Relaxed structures: PdCoO2 on CdSe(0001)

The contact is strained to fit the semiconductor's face, in one or more orientations, and the learned potential PET-MAD chose the terminations. DFT then relaxed each cell, with the semiconductor's middle held.

A periodic cell with two interfaces (Cd25Co21O43Pd14Se21), relaxed in r2SCAN:
124
Lattice="0 7.5277 0 -6.5192 -3.7639 0 -0.0054 -0.2711 42.4175" pbc="T T T"
Se -2.173 -1.255 1.332
Se -4.346 2.509 1.332
Se 0 2.509 1.332
Cd -4.346 0 2.212
Cd 0 0 2.212
Cd -2.173 3.764 2.212
Se -4.346 0 4.877
Se 0 0 4.877
Se -2.173 3.764 4.877
Cd -6.519 -1.255 5.757
Cd -2.173 -1.255 5.757
Cd -4.346 2.509 5.757
Se -2.161 -1.272 8.445
Se -4.38 2.491 8.431
Se -0.022 2.517 8.427
Cd -4.344 -0.026 9.229
Cd -0.011 0.014 9.286
Cd -2.207 3.745 9.282
Se -6.287 -3.496 11.943
Se -4.279 -0.13 11.946
Se -2.342 3.496 11.924
Cd -4.641 2.242 12.977
Cd -0.155 2.888 13.198
Cd -1.873 0.081 13.429
Cd -3.743 5.169 13.401
O -5.234 -2.557 15.119
O -3.354 -0.463 15.126
O -6.201 0.08 15.12
O -1.519 1.698 15.082
O -4.341 2.268 15.131
O -0.651 6.568 15.138
O -2.5 4.442 15.171
Co -4.952 -0.967 16.115
Co -0.295 0.639 16.102
Co -3.09 1.186 16.103
Co -5.898 1.719 16.088
Co -1.235 3.332 16.103
Co -4.027 3.874 16.137
Co -2.154 6.017 16.157
O -6.504 -1.503 17.045
O -4.644 0.655 17.043
O -3.725 -2.042 17.083
O -1.842 0.129 17.063
O -2.784 2.786 17.053
O -5.592 3.319 17.052
O -0.91 4.926 17.061
Pd -6.507 -1.509 19.045
Pd -4.645 0.644 19.043
Pd -2.785 2.787 19.049
Pd -5.588 3.32 19.047
Pd -3.722 -2.049 19.064
Pd -1.849 0.113 19.054
Pd -0.917 4.93 19.053
O -6.512 -1.517 21.042
O -1.857 0.096 21.048
O -4.649 0.633 21.041
O -2.787 2.788 21.044
O -5.584 3.323 21.044
O -0.927 4.937 21.048
O -3.718 -2.054 21.055
Co -5.272 -2.592 21.997
Co -3.409 -0.441 22
Co -6.202 0.097 21.994
Co -1.546 1.71 21.995
Co -4.34 2.248 21.992
Co -2.477 4.399 22
Co -0.615 6.549 21.998
O -4.962 -0.978 22.947
O -0.306 0.635 22.946
O -3.099 1.175 22.944
O -5.891 1.709 22.944
O -1.234 3.322 22.946
O -4.031 3.859 22.945
O -2.167 6.012 22.956
Pd -3.099 1.17 24.948
Pd -5.896 1.711 24.948
Pd -4.029 3.861 24.949
Pd -4.957 -0.991 24.954
Pd -0.319 0.637 24.953
Pd -1.227 3.332 24.953
Pd -2.168 6.011 24.966
O -4.953 -0.997 26.937
O -0.323 0.634 26.936
O -3.099 1.162 26.929
O -5.9 1.712 26.929
O -1.226 3.337 26.936
O -4.024 3.863 26.93
O -2.168 6.009 26.959
Co -3.722 -2.063 27.9
Co -6.514 -1.518 27.88
Co -1.863 0.1 27.9
Co -4.654 0.647 27.865
Co -2.8 2.774 27.864
Co -5.569 3.316 27.865
Co -0.919 4.936 27.9
O -4.341 2.246 28.825
O -5.28 -2.601 28.856
O -3.444 -0.447 28.866
O -6.193 0.091 28.855
O -1.549 1.719 28.854
O -2.457 4.368 28.865
O -0.602 6.579 28.865
Cd -4.743 -0.585 30.639
Cd -0.07 0.234 30.641
Cd -1.7 3.306 30.639
O -6.517 -1.524 31.369
Se -4.226 -0.198 33.168
Se -2.3 3.568 33.165
Se -0.005 7.117 33.169
Cd -0.007 2.243 33.707
Cd -4.35 2.242 34.05
Cd -2.179 6.005 34.058
Se -4.351 2.238 36.661
Se -0.005 2.238 36.661
Se -2.178 6.002 36.661
Cd -4.351 -0.271 37.541
Cd -2.178 3.493 37.541
Cd -0.005 7.257 37.541
Se -4.351 -0.271 40.205
Se -2.178 3.493 40.205
Se -0.005 7.257 40.205
Cd -4.351 2.238 41.085
Cd -0.005 2.238 41.085
Cd -2.178 6.002 41.085

A periodic cell with two interfaces (Cd33Co27O55Pd18Se28), relaxed in r2SCAN:
161
Lattice="8.6923 0 0 -4.3461 7.5277 0 -0.1025 1.7372 42.1418" pbc="T T T"
Se 0 2.509 1.332
Se 4.346 2.509 1.332
Se -2.173 6.273 1.332
Se 2.173 6.273 1.332
Cd 2.173 3.764 2.212
Cd 6.519 3.764 2.212
Cd 0 7.528 2.212
Cd 4.346 7.528 2.212
Se 2.173 3.764 4.877
Se 6.519 3.764 4.877
Se 0 7.528 4.877
Se 4.346 7.528 4.877
Cd 0 2.509 5.757
Cd 4.346 2.509 5.757
Cd -2.173 6.273 5.757
Cd 2.173 6.273 5.757
Se -0.04 2.531 8.407
Se 4.378 2.472 8.426
Se -2.13 6.26 8.427
Se 2.164 6.279 8.405
Cd 2.183 3.735 9.155
Cd 4.375 7.533 9.164
Cd 6.484 3.781 9.384
Cd 0.029 7.505 9.408
Se 2.271 3.9 11.824
Se 4.273 7.371 11.831
Se 6.755 3.63 12.019
Se -0.185 7.634 12.043
Cd 0.766 2.066 12.825
Cd 4.401 3.011 13.132
Cd -2.546 5.997 13.123
Cd 6.525 0.565 13.293
Cd 0.622 5.368 13.292
O 6.395 2.102 15.008
O 0.609 2.169 15.014
O 3.55 2.182 15.011
O -0.786 4.719 15.006
O 4.973 4.667 14.962
O -2.278 7.144 15.009
O 2.028 4.709 15.058
O 0.668 7.154 15.065
O 3.464 7.199 15.057
Co 2.069 1.326 15.941
Co 6.415 3.836 15.93
Co 4.964 1.325 16
Co 7.857 1.323 15.998
Co 0.619 3.843 15.998
Co 3.514 3.846 15.969
Co -0.829 6.347 15.998
Co 2.071 6.344 16.044
Co 4.955 6.343 15.966
O -0.844 3.008 16.893
O 2.075 2.986 16.894
O 4.975 3.016 16.883
O -2.288 5.492 16.881
O 0.607 5.5 16.94
O 3.533 5.5 16.913
O -3.712 8.018 16.892
O -0.848 8.028 16.901
O 2.069 8.032 16.941
Pd -0.836 3.002 18.886
Pd 2.073 2.988 18.889
Pd 4.973 3.006 18.882
Pd -2.281 5.495 18.879
Pd 0.614 5.5 18.913
Pd 3.526 5.5 18.898
Pd -3.716 8.018 18.886
Pd -0.839 8.023 18.891
Pd 2.07 8.025 18.913
O -0.825 2.993 20.89
O 2.069 2.995 20.893
O 4.965 2.992 20.886
O -2.276 5.503 20.881
O 0.624 5.502 20.904
O 3.515 5.503 20.896
O -3.726 8.016 20.888
O -0.826 8.015 20.891
O 2.07 8.012 20.904
Co 0.622 2.158 21.825
Co 3.518 2.158 21.824
Co 6.416 2.158 21.821
Co -0.827 4.666 21.821
Co 2.07 4.666 21.831
Co 4.966 4.666 21.817
Co -2.277 7.177 21.817
Co 0.621 7.177 21.826
Co 3.519 7.177 21.824
O 6.415 3.831 22.741
O -0.831 6.34 22.744
O 4.969 6.339 22.742
O 2.07 1.32 22.76
O 4.966 1.324 22.753
O 7.865 1.323 22.754
O 0.619 3.829 22.763
O 3.521 3.83 22.76
O 2.071 6.34 22.758
Pd 6.415 3.818 24.735
Pd -0.818 6.345 24.736
Pd 4.958 6.345 24.735
Pd 2.07 1.331 24.767
Pd 4.965 1.323 24.752
Pd 7.867 1.323 24.753
Pd 0.629 3.824 24.769
Pd 3.51 3.824 24.767
Pd 2.07 6.336 24.755
O 4.964 1.322 26.743
O 7.87 1.322 26.743
O 6.417 3.815 26.715
O -0.814 6.345 26.716
O 2.071 6.332 26.744
O 4.956 6.345 26.715
O 2.071 1.335 26.77
O 0.636 3.821 26.771
O 3.506 3.821 26.77
Co -2.275 5.501 27.579
Co -0.835 2.996 27.667
Co 2.071 2.992 27.736
Co 4.977 2.995 27.666
Co 0.615 5.507 27.668
Co 3.527 5.507 27.667
Co -3.725 8.001 27.666
Co -0.825 8.001 27.667
Co 2.071 8.011 27.663
O 0.582 2.133 28.645
O 3.56 2.133 28.645
O 6.417 2.154 28.632
O -0.865 4.687 28.616
O 2.071 4.711 28.645
O 5.006 4.687 28.616
O -2.276 7.13 28.616
O 0.623 7.176 28.632
O 3.518 7.175 28.632
Cd -2.275 5.501 30.232
Cd 4.698 1.474 30.364
Cd 8.134 1.476 30.363
Cd 2.071 6.025 30.364
O 2.071 8.01 31.131
Se -2.278 5.507 32.77
Se -0.016 1.797 32.918
Se 4.149 1.792 32.918
Se 2.069 5.396 32.919
Cd 2.067 8.012 33.491
Cd 4.238 4.247 33.77
Cd -0.104 4.252 33.77
Cd -2.283 8.023 33.77
Se -0.103 4.246 36.385
Se 4.244 4.246 36.385
Se -2.276 8.01 36.385
Se 2.071 8.01 36.385
Cd -0.103 1.737 37.265
Cd 4.244 1.737 37.265
Cd -2.276 5.501 37.265
Cd 2.071 5.501 37.265
Se -0.103 1.737 39.93
Se 4.244 1.737 39.93
Se -2.276 5.501 39.93
Se 2.071 5.501 39.93
Cd -0.103 4.246 40.81
Cd 4.244 4.246 40.81
Cd -2.276 8.01 40.81
Cd 2.071 8.01 40.81
